Relaxed surfaces of IrLa2Cl2 (P-3m1)

Miller indices refer to the conventional cell with roughly a = 4.2 Å, c = 9.6 Å. A slab's termination, or an adsorbate's site, needn't be the most stable one. Unless it was free, the lattice is the bulk crystal's, which may come from another functional.

A (0001) slab (2 Cl, 1 Ir and 2 La atoms), relaxed in r2SCAN:
5
Lattice="4.1744 0 0 -2.0872 3.6152 0 0 0 22.4473" pbc="T T F"
Cl 0 2.41 7.813
La 2.087 1.205 9.571
Ir 0 0 11.224
La 0 2.41 12.876
Cl 2.087 1.205 14.634

A (0001) slab with H added as an adsorbate (6 Cl, 1 H, 3 Ir and 6 La atoms), relaxed in r2SCAN with the first 9 atoms held:
16
Lattice="0 7.2303 0 -6.2617 3.6152 0 0 0 22.4473" pbc="T T F"
Cl -4.174 2.41 6.563
Cl 0 2.41 6.563
Cl -2.087 6.025 6.563
La -2.087 1.205 8.321
La -4.174 4.82 8.321
La 0 4.82 8.321
Ir 0 0 9.974
Ir -2.087 3.615 9.974
Ir -4.174 7.23 9.974
La -4.174 2.41 11.487
La -2.087 6.025 11.487
La 0 2.41 12.305
Cl -3.91 4.667 13.32
Cl 0 5.126 13.32
Cl -2.352 8.283 13.32
H 0 2.41 14.352

A (0001) slab with H added as an adsorbate (6 Cl, 1 H, 3 Ir and 6 La atoms), relaxed in r2SCAN with the first 9 atoms held:
16
Lattice="0 7.2303 0 -6.2617 3.6152 0 0 0 22.4473" pbc="T T F"
Cl -4.174 2.41 6.563
Cl 0 2.41 6.563
Cl -2.087 6.025 6.563
La -2.087 1.205 8.321
La -4.174 4.82 8.321
La 0 4.82 8.321
Ir 0 0 9.974
Ir -2.087 3.615 9.974
Ir -4.174 7.23 9.974
H 0 0 11.708
La -4.156 2.399 11.676
La 0 2.432 11.676
La -2.106 6.014 11.676
Cl -2.133 1.232 13.423
Cl -4.128 4.847 13.423
Cl 0 4.767 13.423

A (0001) slab with CO added as an adsorbate (1 C, 6 Cl, 3 Ir, 6 La and 1 O atoms), relaxed in r2SCAN with the first 9 atoms held:
17
Lattice="0 7.2303 0 -6.2617 3.6152 0 0 0 22.4473" pbc="T T F"
Cl -4.174 2.41 6.563
Cl 0 2.41 6.563
Cl -2.087 6.025 6.563
La -2.087 1.205 8.321
La -4.174 4.82 8.321
La 0 4.82 8.321
Ir 0 0 9.974
Ir -2.087 3.615 9.974
Ir -4.174 7.23 9.974
La -4.171 2.409 11.621
La -0.003 2.409 11.627
La -2.085 6.028 11.622
Cl -4.17 4.819 13.376
Cl -6.258 8.44 13.382
Cl -2.091 8.432 13.38
C -5.646 6.377 16.353
O -4.694 6.925 16.598
